Relaxed structures from a DFT study of gaseous B(O)Me; name: methyloxoboron

They can include metastable forms and fragments. An ion may have rearranged or come apart. Learned potentials proposed many of the starting structures.

The neutral form of B(O)Me (1 B, 1 C, 3 H and 1 O atoms, singlet), relaxed in ωB97X-D3(BJ):
6
pbc="F F F"
B 0.605 -0.799 -0.153
O 1.324 -1.75 -0.337
C -0.312 0.413 0.079
H 0.014 0.973 0.958
H -1.341 0.085 0.239
H -0.289 1.078 -0.786

The cation of B(O)Me (1 B, 1 C, 3 H and 1 O atoms, charge +1, doublet), relaxed in ωB97X-D3(BJ):
6
pbc="F F F"
B 0.579 -0.743 -0.151
O 1.335 -1.795 -0.349
C -0.295 0.428 0.077
H 0.02 0.982 0.97
H -1.318 0.05 0.258
H -0.321 1.078 -0.806
